Relaxed structures from a DFT study of interstitial H near the interface of amorphous HfO2 on amorphous SiO2

They can include metastable forms and reference structures, such as a clean host or a free molecule. Learned potentials proposed many of the starting structures, and made any amorphous part.

A periodic cell (HHf40O150Si35, charge -1), relaxed in r2SCAN:
226
Lattice="11 0 0 0 11 0 0 0 24.3671" pbc="T T T"
O 7.006 3.701 0.048
Hf 8.033 7.372 0.135
Si 7.961 2.383 0.166
Hf 3.306 10.768 0.224
O 1.175 3.257 0.57
O 0.775 8.745 0.591
O 6.992 1.277 0.923
Hf 4.325 7.606 0.896
O 9.276 2.815 1.064
Hf 10.573 4.627 1.131
O 6.237 8.021 1.225
O 1.636 0.26 1.28
O 9.021 8.726 1.406
Hf 10.798 10.424 1.401
O 8.709 5.842 1.491
Hf 7.235 10.094 1.477
O 3.97 0.909 1.876
O 3.447 9.29 1.886
O 8.973 0.158 1.983
Hf 2.203 2.098 2.074
O 0.647 5.864 2.274
O 4.15 3.396 2.527
O 3.441 6.72 2.477
Hf 5.637 1.97 2.699
O 0.135 1.377 2.883
O 5.824 10.81 2.934
O 7.359 3.03 2.978
O 0.184 9.147 3.017
Hf 9.221 1.893 3.103
O 9.807 4.125 3.222
Hf 7.899 4.985 3.216
Hf 1.622 7.643 3.216
O 7.526 9.147 3.308
O 1.494 3.443 3.42
Hf 9.32 8.29 3.416
Hf 3.717 10.466 3.505
O 5.98 5.517 3.64
Hf 4.013 5.104 3.677
O 2.52 1.006 3.926
Hf 0.387 4.984 4.325
O 8.345 6.673 4.34
O 8.172 0.606 4.373
O 10.915 7.103 4.397
O 2.745 8.765 4.466
O 5.345 1.704 4.636
O 2.191 5.984 4.582
Hf 6.668 10.112 4.858
Hf 1.124 1.976 5.025
O 10.005 2.326 5.169
O 4.678 10.188 5.226
O 3.885 3.893 5.321
O 9.273 9.098 5.32
O 7.648 4.43 5.455
O 6.149 8.18 5.456
O 4.482 6.298 5.578
O 0.294 0.161 5.723
Hf 6.549 6.228 5.724
O 1.28 3.885 5.824
O 10.184 5.299 6.023
Hf 9.208 0.336 6.083
Hf 4.123 8.38 6.137
Hf 9.844 7.303 6.224
Hf 4.459 2.218 6.357
O 2.436 1.659 6.632
Hf 9.094 3.62 6.586
Hf 2.762 5.161 6.586
O 7.298 10.657 6.704
O 8.063 6.81 7.07
O 0.478 8.042 7.123
O 8.389 1.833 7.159
Hf 0.826 10.08 7.286
O 2.78 9.732 7.358
O 4.897 0.572 7.542
O 3.166 7.028 7.454
O 5.934 2.898 7.599
O 9.793 10.334 7.789
O 3.442 3.701 7.943
O 5.089 8.757 7.892
O 0.017 3.055 8.007
O 1.268 5.509 8.017
O 5.863 5.781 8.058
Hf 6.779 0.992 8.239
Hf 1.843 2.262 8.534
O 8.814 4.26 8.488
O 0.891 0.486 8.728
Hf 1.687 7.41 8.798
Hf 7.815 6.051 8.965
Hf 4.043 10.346 8.961
Hf 10.846 4.637 9.238
O 9.829 6.519 9.203
Hf 5.128 4.028 9.253
Hf 4.917 7.381 9.341
O 3.348 1.277 9.511
O 0.444 8.961 9.559
O 6.114 10.454 9.596
O 8.442 1.153 9.659
O 3.196 8.493 9.665
O 6.946 7.62 9.799
Hf 10.087 10.848 9.758
O 3.837 5.79 9.922
O 5.982 2.219 10.06
O 6.89 4.646 10.201
O 1.397 3.544 10.276
O 1.095 6.271 10.483
Hf 7.987 2.927 10.614
O 9.076 9.298 10.663
O 9.847 3.743 10.912
Hf 10.415 7.689 10.856
O 4.015 3.654 11.024
Hf 7.058 9.352 11.014
O 10.812 0.96 11.17
O 5.124 8.336 11.298
O 3.932 10.589 11.282
Hf 4.219 1.675 11.402
Hf 2.646 5.098 11.505
O 8.931 6.663 11.792
Hf 0.289 2.665 11.931
Si 4.187 9.303 12.236
O 7.338 10.881 12.18
O 2.382 1.905 12.306
O 7.873 2.412 12.467
O 0.368 7.83 12.532
O 5.442 1.553 12.923
O 1.146 4.386 12.997
O 3.533 5.93 13.036
O 7.236 8.178 12.976
O 2.89 8.727 13.004
Si 7.005 1.172 13.087
Si 8.383 7.021 13.251
O 5.21 9.696 13.466
Si 1.919 1.492 13.842
O 0.378 1.937 13.795
O 2.125 10.935 14.038
O 7.743 5.793 14.053
Si 0.064 7.626 14.094
O 9.801 4.257 14.202
O 9.454 7.736 14.238
Si 6.17 8.617 14.199
O 5.212 4.524 14.377
Si 4.393 5.935 14.437
Si 2.276 9.387 14.374
Si 0.38 4.639 14.463
O 5.372 7.272 14.505
O 7.426 0.855 14.61
O 0.555 6.223 14.697
O 2.866 2.321 14.83
O 0.846 8.811 14.837
Si 8.494 4.747 15.054
O 7.107 9.331 15.312
O 7.422 3.615 15.465
O 3.265 9.189 15.617
Si 5.833 3.921 15.775
O 3.554 5.978 15.812
Si 7.731 10.795 15.771
O 0.747 3.913 15.857
O 5.061 2.538 16.205
O 9.307 10.893 16.189
Si 3.522 2.094 16.297
O 9.067 5.511 16.363
O 3.296 0.567 16.702
O 0.386 1.421 16.842
O 5.658 5.027 16.883
Si 3.403 10.005 17.006
Si 0.979 2.934 17.128
O 7.006 0.182 17.151
O 2.579 2.896 17.349
Si 10.065 0.654 17.419
Si 4.185 5.956 17.393
O 4.887 9.769 17.493
O 5.225 7.208 17.776
Si 8.975 5.758 17.957
O 2.833 6.877 18.023
O 9.198 1.823 18.17
O 2.397 9.501 18.152
Si 6.184 10.295 18.209
H 3.883 4.868 18.339
O 7.723 6.606 18.39
O 0.247 3.417 18.503
O 10.287 6.563 18.466
O 10.374 10.588 18.606
O 8.805 4.347 18.714
O 6.947 8.979 18.732
Si 6.431 7.431 18.773
Si 9.738 3.093 19.031
Si 2.56 8.092 18.988
O 5.885 0.251 19.471
Si 10.691 7.301 19.846
O 1.176 7.877 19.786
Si 9.836 10.205 20.091
O 3.689 8.384 20.167
O 9.759 8.596 20.201
O 5.973 7.045 20.294
O 8.37 10.817 20.382
Si 6.942 0.513 20.648
O 9.631 2.836 20.648
O 7.126 2.102 20.797
O 10.524 6.213 21.061
Si 4.683 7.548 21.126
O 10.83 10.867 21.203
Si 8.312 2.846 21.598
O 3.829 6.309 21.736
O 7.787 4.326 21.98
O 6.29 10.947 22.009
O 5.317 8.493 22.327
Si 0.381 0.329 22.639
O 0.955 1.867 22.593
O 5.172 4.259 22.643
Si 10.658 6.582 22.632
O 1.026 7.504 22.663
O 2.56 4.113 22.792
Si 3.835 5.155 22.877
O 8.506 2.05 23.024
Si 6.103 9.726 23.015
O 1.692 10.29 22.964
Si 6.667 4.646 23.119
O 9.41 7.444 23.133
Si 1.939 2.797 23.509
O 6.768 6.171 23.562
Si 1.56 8.694 23.573
O 10.748 5.326 23.674
O 7.487 9.345 23.779
O 10.421 0.054 23.882
O 3.157 8.64 23.878
O 3.076 1.793 24.091
O 3.913 5.914 24.3
O 5.269 10.285 24.317

A periodic cell (HHf40O150Si35, charge +1), relaxed in HSE06:
226
Lattice="11 0 0 0 11 0 0 0 24.3671" pbc="T T T"
O 7.04 3.688 0.045
Si 7.977 2.365 0.18
Hf 8.042 7.352 0.151
Hf 3.323 10.775 0.221
O 0.778 8.758 0.541
O 1.197 3.26 0.561
O 7.008 1.261 0.92
Hf 4.322 7.608 0.898
O 9.3 2.796 1.048
Hf 10.588 4.626 1.143
O 6.241 8.011 1.195
O 1.645 0.27 1.257
O 9.016 8.709 1.409
Hf 10.823 10.415 1.384
O 8.723 5.821 1.481
Hf 7.26 10.088 1.486
O 3.981 0.909 1.867
O 3.47 9.299 1.861
O 9.001 0.145 1.971
Hf 2.216 2.099 2.077
O 0.654 5.859 2.286
O 4.157 3.393 2.533
O 3.441 6.716 2.471
Hf 5.643 1.967 2.704
O 0.154 1.374 2.887
O 5.833 10.811 2.928
O 7.375 3.017 2.958
O 0.201 9.123 2.984
Hf 9.241 1.882 3.097
O 9.82 4.116 3.207
Hf 7.908 4.965 3.216
Hf 1.63 7.624 3.234
O 7.535 9.151 3.308
O 1.498 3.441 3.417
Hf 9.332 8.297 3.422
Hf 3.723 10.463 3.497
O 5.992 5.518 3.627
Hf 4.023 5.103 3.679
O 2.534 1.009 3.915
Hf 0.394 4.977 4.325
O 8.347 6.678 4.321
O 8.192 0.6 4.363
O 10.921 7.101 4.404
O 2.761 8.767 4.453
O 5.355 1.704 4.635
O 2.198 5.979 4.586
Hf 6.671 10.124 4.851
Hf 1.129 1.975 5.01
O 10.01 2.332 5.164
O 4.682 10.186 5.213
O 3.899 3.906 5.328
O 9.293 9.091 5.321
O 7.66 4.435 5.423
O 6.156 8.197 5.457
O 4.497 6.308 5.568
O 0.295 0.172 5.711
Hf 6.565 6.251 5.674
O 1.29 3.882 5.823
O 10.191 5.297 6.016
Hf 9.211 0.348 6.083
Hf 4.131 8.385 6.134
Hf 9.849 7.301 6.221
Hf 4.467 2.224 6.351
O 2.446 1.657 6.621
Hf 9.092 3.628 6.569
Hf 2.767 5.166 6.585
O 7.31 10.67 6.694
O 8.066 6.786 7.057
O 0.473 8.05 7.135
O 8.396 1.843 7.158
Hf 0.828 10.09 7.262
O 2.779 9.719 7.356
O 4.903 0.578 7.538
O 3.178 7.027 7.457
O 5.936 2.898 7.607
O 9.813 10.341 7.782
O 3.444 3.703 7.941
O 5.089 8.764 7.896
O 0.032 3.059 8.022
O 1.27 5.526 8.026
O 5.843 5.782 8.098
Hf 6.785 0.99 8.23
Hf 1.853 2.263 8.505
O 8.827 4.271 8.474
O 0.907 0.479 8.716
Hf 1.694 7.428 8.792
Hf 4.036 10.352 8.941
Hf 7.803 6.043 8.952
Hf 5.132 4.025 9.246
Hf 10.844 4.649 9.231
O 9.806 6.513 9.254
Hf 4.919 7.383 9.331
O 3.349 1.291 9.515
O 0.439 8.955 9.585
O 6.116 10.462 9.591
O 8.444 1.135 9.658
O 3.205 8.501 9.669
O 6.948 7.615 9.809
Hf 10.111 10.831 9.75
O 3.821 5.799 9.938
O 5.982 2.218 10.068
O 6.902 4.63 10.193
O 1.411 3.564 10.285
O 1.091 6.289 10.491
Hf 7.992 2.916 10.593
O 9.078 9.292 10.661
O 9.857 3.715 10.893
Hf 10.416 7.689 10.881
O 4.008 3.656 11.024
Hf 7.065 9.366 10.981
O 10.832 0.927 11.181
O 5.14 8.347 11.298
O 3.929 10.604 11.266
Hf 4.225 1.683 11.391
Hf 2.623 5.096 11.449
Hf 0.3 2.65 11.882
O 8.962 6.653 11.875
Si 4.186 9.317 12.2
O 7.342 10.864 12.216
O 2.394 1.899 12.355
O 7.869 2.421 12.455
O 0.347 7.87 12.582
O 5.447 1.565 12.931
O 1.05 4.387 12.974
O 3.514 5.932 13.024
O 7.252 8.201 12.993
O 2.893 8.74 12.974
Si 7.006 1.185 13.061
Si 8.384 7.042 13.301
O 5.196 9.724 13.441
Si 1.848 1.451 13.84
O 0.352 2.02 13.805
O 1.837 10.874 13.977
O 7.705 5.826 14.118
Si 0.04 7.592 14.124
Si 6.171 8.671 14.158
O 9.663 4.152 14.294
O 9.435 7.768 14.305
Si 2.233 9.377 14.321
Si 0.26 4.564 14.42
Si 4.337 6.055 14.394
O 5.386 7.313 14.486
O 7.455 0.932 14.614
O 5.075 4.619 14.623
O 0.421 6.142 14.682
O 2.827 2.106 14.929
O 0.935 8.652 14.936
Si 8.408 4.772 15.124
O 7.077 9.397 15.309
O 3.331 9.37 15.495
Si 7.761 10.825 15.711
O 7.242 3.821 15.774
O 0.722 3.914 15.84
O 3.482 6.289 15.773
Si 5.619 3.92 15.976
O 9.357 10.861 16.122
O 4.991 2.451 16.299
Si 3.442 1.992 16.41
O 9.112 5.514 16.378
O 0.38 1.447 16.831
O 3.131 0.536 17.007
Si 3.453 9.966 16.972
Si 0.962 2.969 17.1
O 7.17 0.269 17.176
O 5.085 4.822 17.232
Si 4.184 6.183 17.232
Si 10.147 0.567 17.328
O 4.994 9.911 17.333
O 2.548 2.953 17.375
O 5.261 7.348 17.56
H 8.191 1.657 17.948
Si 8.938 5.765 17.944
O 2.567 9.098 17.99
O 9.149 1.84 18.064
O 7.604 6.541 18.233
Si 6.253 10.349 18.154
O 3.052 6.442 18.364
O 0.19 3.386 18.483
O 10.204 6.559 18.516
O 6.989 9 18.634
O 10.408 10.643 18.601
O 8.737 4.337 18.699
Si 6.421 7.485 18.67
Si 2.648 7.874 19.049
Si 9.725 3.167 19.077
O 5.926 0.254 19.432
O 1.214 7.701 19.703
Si 10.694 7.265 19.881
O 5.938 7.056 20.148
Si 9.884 10.227 20.105
O 3.699 8.339 20.199
O 9.857 8.626 20.187
O 8.395 10.815 20.299
Si 6.962 0.478 20.644
O 9.608 2.802 20.631
O 7.154 2.067 20.753
O 10.507 6.2 21.086
Si 4.732 7.509 21.135
O 10.855 10.921 21.184
Si 8.29 2.817 21.622
O 3.906 6.251 21.703
O 7.776 4.296 21.959
O 6.321 10.888 21.971
O 5.396 8.448 22.289
Si 0.417 0.347 22.643
O 0.977 1.883 22.579
O 1.023 7.537 22.611
O 5.192 4.219 22.662
Si 10.666 6.598 22.662
O 2.582 4.108 22.779
Si 3.864 5.127 22.884
O 1.716 10.298 22.926
O 8.49 2.017 23.019
Si 6.135 9.695 23.017
Si 6.681 4.627 23.131
O 9.409 7.451 23.128
Si 1.961 2.799 23.51
O 6.795 6.153 23.533
Si 1.578 8.708 23.54
O 10.78 5.349 23.689
O 3.17 8.636 23.85
O 7.511 9.337 23.779
O 10.441 0.057 23.858
O 3.095 1.792 24.074
O 3.931 5.921 24.277
O 5.272 10.276 24.267

A periodic cell (HHf40O150Si35, net moment 1 μB), relaxed in HSE06:
226
Lattice="11 0 0 0 11 0 0 0 24.3671" pbc="T T T"
O 7.035 3.716 0.059
Hf 8.048 7.382 0.148
Si 7.993 2.405 0.178
Hf 3.339 10.798 0.211
O 1.212 3.3 0.552
O 0.818 8.781 0.56
O 7.029 1.293 0.922
Hf 4.343 7.632 0.886
O 9.306 2.838 1.068
Hf 10.602 4.647 1.141
O 6.255 8.045 1.204
O 1.67 0.296 1.267
O 9.036 8.743 1.397
Hf 10.843 10.446 1.379
O 8.734 5.862 1.498
Hf 7.273 10.115 1.47
O 4.006 0.933 1.859
O 3.487 9.324 1.851
O 9.019 0.172 1.963
Hf 2.248 2.135 2.054
O 0.669 5.887 2.279
O 4.174 3.418 2.52
O 3.457 6.739 2.46
Hf 5.662 1.99 2.692
O 0.164 1.401 2.888
O 5.85 10.831 2.92
O 7.387 3.045 2.969
O 0.208 9.151 2.984
Hf 9.248 1.905 3.091
O 9.832 4.145 3.215
Hf 7.921 4.994 3.222
Hf 1.639 7.651 3.212
O 7.547 9.165 3.292
O 1.514 3.471 3.397
Hf 9.343 8.313 3.402
Hf 3.739 10.49 3.482
O 6.003 5.538 3.632
Hf 4.032 5.128 3.671
O 2.552 1.039 3.9
Hf 0.407 5.005 4.314
O 8.363 6.7 4.332
O 8.193 0.617 4.351
O 10.932 7.124 4.387
O 2.768 8.79 4.437
O 5.355 1.721 4.62
O 2.21 6.004 4.575
Hf 6.684 10.127 4.838
Hf 1.133 1.992 4.981
O 10.014 2.342 5.154
O 4.695 10.198 5.198
O 3.901 3.921 5.315
O 9.295 9.115 5.3
O 7.673 4.457 5.43
O 6.161 8.203 5.446
O 4.499 6.321 5.561
O 0.3 0.186 5.686
Hf 6.566 6.258 5.692
O 1.293 3.898 5.805
O 10.202 5.319 6.008
Hf 9.215 0.364 6.066
Hf 4.133 8.398 6.117
Hf 9.847 7.32 6.198
Hf 4.463 2.233 6.333
O 2.442 1.67 6.603
Hf 9.113 3.64 6.564
Hf 2.769 5.177 6.574
O 7.316 10.681 6.68
O 8.393 1.86 7.139
O 8.076 6.814 7.056
O 0.474 8.061 7.116
Hf 0.834 10.101 7.234
O 2.784 9.731 7.336
O 3.17 7.042 7.436
O 4.901 0.587 7.52
O 5.932 2.909 7.581
O 9.818 10.345 7.755
O 3.443 3.71 7.925
O 5.091 8.767 7.879
O 0.029 3.076 7.999
O 1.274 5.533 8.019
O 5.856 5.794 8.062
Hf 6.783 1.003 8.214
Hf 1.848 2.27 8.49
O 8.828 4.28 8.466
O 0.903 0.489 8.686
Hf 1.69 7.437 8.777
Hf 7.812 6.057 8.942
Hf 4.041 10.357 8.928
Hf 5.135 4.029 9.226
Hf 10.845 4.656 9.227
O 9.81 6.516 9.258
Hf 4.92 7.388 9.319
O 3.346 1.292 9.492
O 8.447 1.143 9.63
O 3.206 8.504 9.649
O 0.443 8.964 9.567
O 6.111 10.468 9.571
Hf 10.107 10.833 9.726
O 6.949 7.62 9.795
O 3.83 5.8 9.915
O 5.986 2.227 10.033
O 6.899 4.644 10.173
O 1.409 3.565 10.266
O 1.098 6.298 10.484
Hf 7.994 2.927 10.566
O 9.079 9.293 10.637
O 9.859 3.719 10.876
Hf 10.43 7.702 10.884
O 4.009 3.655 10.996
Hf 7.069 9.374 10.974
O 10.84 0.935 11.136
O 3.913 10.6 11.247
O 5.141 8.353 11.275
Hf 4.211 1.683 11.376
Hf 2.62 5.09 11.434
Hf 0.296 2.645 11.883
O 8.998 6.665 11.892
Si 4.198 9.323 12.19
O 7.357 10.902 12.151
O 2.388 1.905 12.333
O 7.869 2.446 12.424
O 0.372 7.932 12.569
O 5.452 1.576 12.887
Si 7.014 1.2 13.032
O 1.047 4.379 12.961
O 3.511 5.926 12.992
O 7.282 8.227 12.966
O 2.944 8.725 13.009
Si 8.417 7.078 13.314
O 5.232 9.755 13.397
Si 1.859 1.453 13.831
O 0.342 1.959 13.77
O 1.953 10.88 13.981
O 7.732 5.883 14.147
Si 0.075 7.64 14.115
Si 6.189 8.69 14.132
O 9.668 4.192 14.271
O 9.473 7.823 14.296
Si 0.264 4.596 14.414
Si 4.347 6.067 14.358
O 5.385 7.331 14.399
Si 2.311 9.382 14.364
O 7.46 0.931 14.561
O 5.088 4.639 14.592
O 0.447 6.176 14.64
O 2.816 2.167 14.894
O 0.988 8.675 14.938
Si 8.422 4.795 15.137
O 7.073 9.402 15.282
O 3.396 9.363 15.557
O 7.241 3.842 15.737
O 3.503 6.323 15.735
Si 7.682 10.871 15.735
O 0.729 3.923 15.807
Si 5.624 3.938 15.956
O 4.962 2.487 16.264
O 9.224 10.934 16.254
Si 3.415 2.033 16.383
O 9.132 5.505 16.399
O 0.32 1.478 16.836
O 3.126 0.557 16.939
O 6.838 0.296 17.035
Si 3.372 9.982 17.044
Si 0.913 2.987 17.104
O 5.089 4.848 17.204
Si 4.237 6.237 17.184
Si 10.03 0.695 17.446
O 2.514 2.965 17.357
O 5.368 7.365 17.429
O 4.785 9.843 17.727
Si 8.966 5.757 17.975
O 2.373 9.126 17.977
O 9.17 1.843 18.229
Si 6.184 10.401 18.184
O 3.132 6.536 18.328
O 7.667 6.601 18.255
O 0.182 3.499 18.463
O 10.239 6.573 18.512
Si 6.47 7.56 18.594
O 7.037 9.075 18.55
O 10.416 10.628 18.603
O 8.741 4.369 18.754
Si 2.622 7.918 19.038
Si 9.711 3.134 19.057
O 5.996 0.31 19.481
O 1.249 7.614 19.76
Si 10.705 7.258 19.889
O 5.914 7.16 20.062
Si 9.922 10.239 20.1
O 3.663 8.416 20.188
O 9.909 8.633 20.217
H 3.43 1.891 20.391
O 8.442 10.798 20.407
Si 7.04 0.539 20.67
O 9.683 2.901 20.672
O 7.219 2.123 20.802
O 10.494 6.205 21.105
Si 4.733 7.586 21.08
O 10.917 10.926 21.181
Si 8.37 2.888 21.629
O 3.946 6.307 21.678
O 7.818 4.355 21.998
O 6.357 10.975 22.006
O 5.414 8.514 22.241
Si 0.446 0.371 22.632
O 1.011 1.906 22.583
O 5.21 4.259 22.647
O 1.03 7.557 22.629
Si 10.669 6.62 22.663
O 2.606 4.148 22.766
Si 3.887 5.177 22.852
O 1.748 10.325 22.946
O 8.553 2.085 23.041
Si 6.152 9.746 22.995
Si 6.695 4.658 23.136
O 9.421 7.479 23.142
Si 1.984 2.84 23.501
Si 1.6 8.728 23.545
O 6.786 6.183 23.562
O 10.784 5.378 23.701
O 3.194 8.656 23.842
O 7.516 9.36 23.777
O 10.475 0.081 23.856
O 3.109 1.839 24.102
O 3.939 5.958 24.255
O 5.286 10.299 24.264

A periodic cell (HHf40O150Si35, charge -1), relaxed in HSE06:
226
Lattice="11 0 0 0 11 0 0 0 24.3671" pbc="T T T"
O 6.809 3.395 0.009
Si 7.985 2.279 0.143
Hf 4.581 7.007 0.197
Hf 7.938 7.273 0.199
Hf 3.237 10.573 0.346
O 1.101 3.181 0.508
O 0.874 8.433 0.664
O 7.105 1.108 0.909
O 9.242 2.768 1.08
Hf 10.59 4.594 1.116
O 6.209 8.037 1.068
O 1.405 0.251 1.202
Hf 10.763 10.142 1.238
O 8.679 5.73 1.423
O 9.009 8.571 1.368
Hf 7.271 10.011 1.488
O 3.919 0.798 1.903
O 9.121 0.048 1.977
Hf 2.166 2.042 2.036
O 3.106 9.312 2.01
O 3.57 6.594 2.123
O 0.627 5.911 2.193
O 4.226 3.329 2.422
Hf 5.645 1.899 2.644
Hf 1.883 7.717 2.877
O 0.215 9.089 2.948
O 5.827 10.73 2.897
O 0.214 1.592 3.006
O 7.376 2.941 2.957
Hf 9.263 1.84 3.068
O 9.857 4.126 3.189
Hf 7.906 4.899 3.185
O 1.667 3.561 3.32
O 7.576 9.099 3.295
Hf 9.399 8.261 3.442
Hf 3.983 5.056 3.5
O 5.985 5.462 3.569
Hf 3.7 10.456 3.56
O 2.509 1.001 3.927
Hf 0.446 5.09 4.223
O 8.207 0.559 4.332
O 8.32 6.633 4.252
O 2.286 6.025 4.392
O 10.899 7.1 4.415
O 2.808 8.699 4.443
O 5.322 1.656 4.57
Hf 6.696 10.082 4.828
Hf 1.106 2.047 4.949
O 9.976 2.322 5.175
O 4.717 10.164 5.248
O 3.93 3.91 5.257
O 9.291 9.059 5.325
O 7.657 4.398 5.381
O 6.183 8.175 5.434
Hf 6.573 6.226 5.576
O 4.52 6.298 5.552
O 0.297 0.208 5.678
O 1.31 3.956 5.731
O 10.207 5.279 5.978
Hf 9.209 0.372 6.071
Hf 4.149 8.349 6.101
Hf 9.883 7.271 6.214
Hf 4.466 2.235 6.29
Hf 9.101 3.643 6.535
Hf 2.807 5.175 6.5
O 2.451 1.698 6.581
O 7.313 10.675 6.671
O 8.063 6.726 7.012
O 0.484 8.053 7.132
O 8.385 1.856 7.151
Hf 0.839 10.096 7.198
O 2.786 9.72 7.329
O 3.164 7.026 7.409
O 4.898 0.593 7.515
O 5.929 2.91 7.561
O 9.829 10.337 7.746
O 3.452 3.731 7.892
O 5.095 8.745 7.89
O 0.057 3.072 7.979
O 1.283 5.527 8.003
O 5.827 5.786 8.132
Hf 6.775 1 8.206
Hf 1.864 2.266 8.464
O 8.843 4.266 8.464
O 0.919 0.481 8.657
Hf 1.707 7.421 8.764
Hf 7.807 6.04 8.918
Hf 4.038 10.342 8.904
Hf 5.137 4.031 9.208
Hf 10.861 4.651 9.208
O 9.806 6.513 9.254
Hf 4.938 7.388 9.344
O 3.349 1.283 9.487
O 8.457 1.12 9.63
O 3.215 8.498 9.65
O 0.452 8.957 9.574
O 6.109 10.46 9.573
Hf 10.129 10.818 9.71
O 6.969 7.611 9.813
O 3.81 5.815 9.927
O 5.995 2.218 10.016
O 6.917 4.624 10.17
O 1.425 3.559 10.261
Hf 8.014 2.916 10.549
O 1.094 6.291 10.488
O 9.09 9.293 10.635
O 9.88 3.698 10.869
Hf 10.448 7.702 10.881
O 4.016 3.655 10.988
Hf 7.082 9.382 10.969
O 10.872 0.92 11.121
O 5.157 8.366 11.316
O 3.905 10.597 11.275
Hf 4.219 1.679 11.355
Hf 2.628 5.09 11.431
Hf 0.321 2.627 11.872
O 9.025 6.691 11.924
Si 4.219 9.342 12.234
O 7.353 10.907 12.159
O 2.413 1.896 12.352
O 7.876 2.446 12.416
O 0.389 7.997 12.569
O 5.449 1.597 12.875
Si 7.006 1.214 13.026
O 1.057 4.37 12.951
O 3.511 5.944 12.999
O 7.312 8.272 13.005
O 2.998 8.735 13.107
Si 8.445 7.119 13.339
O 5.25 9.795 13.437
O 0.361 1.935 13.765
Si 1.886 1.458 13.853
Si 0.108 7.68 14.112
O 2.027 10.894 14.071
O 9.672 4.199 14.237
O 7.745 5.916 14.152
Si 6.208 8.726 14.163
O 9.505 7.859 14.322
Si 0.266 4.616 14.387
Si 4.349 6.103 14.361
O 5.401 7.361 14.406
Si 2.377 9.396 14.467
O 7.41 0.966 14.572
O 5.084 4.672 14.6
O 0.46 6.196 14.596
O 2.816 2.202 14.924
O 1.032 8.675 14.977
Si 8.426 4.797 15.107
O 7.062 9.449 15.333
O 7.241 3.852 15.712
O 3.52 6.371 15.749
O 3.429 9.379 15.702
O 0.731 3.956 15.785
Si 7.615 10.944 15.779
Si 5.629 3.985 15.964
O 9.147 0.063 16.31
O 4.942 2.555 16.313
Si 3.402 2.071 16.419
O 9.152 5.487 16.366
O 0.285 1.55 16.868
O 3.121 0.593 16.987
O 6.734 0.381 17.055
Si 0.895 3.056 17.108
O 5.157 4.943 17.202
Si 4.269 6.314 17.195
Si 3.387 10.022 17.19
O 2.493 3.009 17.378
O 5.361 7.488 17.433
Si 10.005 0.768 17.496
Si 8.96 5.796 17.924
O 4.747 9.977 18.002
O 7.695 6.714 18.14
O 2.409 9.135 18.121
Si 6.201 10.525 18.301
O 9.216 1.896 18.38
O 0.167 3.621 18.444
O 3.167 6.549 18.354
O 10.275 6.555 18.44
O 7.085 9.189 18.524
Si 6.513 7.671 18.562
O 10.396 10.615 18.558
O 8.694 4.433 18.738
Si 9.725 3.26 19.112
Si 2.649 7.883 19.148
O 6.14 0.437 19.61
Si 10.681 7.221 19.844
O 1.233 7.568 19.796
O 5.992 7.271 20.035
Si 9.933 10.174 20.048
O 9.82 8.569 20.102
O 3.639 8.262 20.369
O 8.548 10.872 20.484
O 7.449 2.337 20.699
O 9.8 3.203 20.747
Si 7.216 0.748 20.756
O 10.393 6.158 21.035
O 0.076 10.663 21.078
Si 5.026 7.941 21.166
H 3.272 5.542 21.394
O 5.719 9.331 21.623
Si 8.476 3.089 21.689
O 7.767 4.466 22.194
O 6.685 0.511 22.257
O 5.125 4.129 22.44
O 2.448 3.574 22.505
O 4.898 7.117 22.509
Si 3.598 4.734 22.567
Si 10.505 6.506 22.616
O 0.883 7.423 22.636
Si 0.394 10.993 22.613
O 0.815 1.544 22.707
Si 6.241 10.117 22.931
O 8.695 2.184 23.032
O 1.729 10.037 23.038
O 9.186 7.295 23.059
Si 6.485 4.489 23.216
Si 1.818 2.514 23.518
O 10.663 5.261 23.634
Si 1.611 8.441 23.611
O 10.307 10.532 23.67
O 7.45 9.447 23.787
O 3.53 5.404 24.035
O 3.184 8.39 23.971
O 5.103 10.398 24.047
O 6.432 5.874 24.066
O 2.977 1.637 24.212
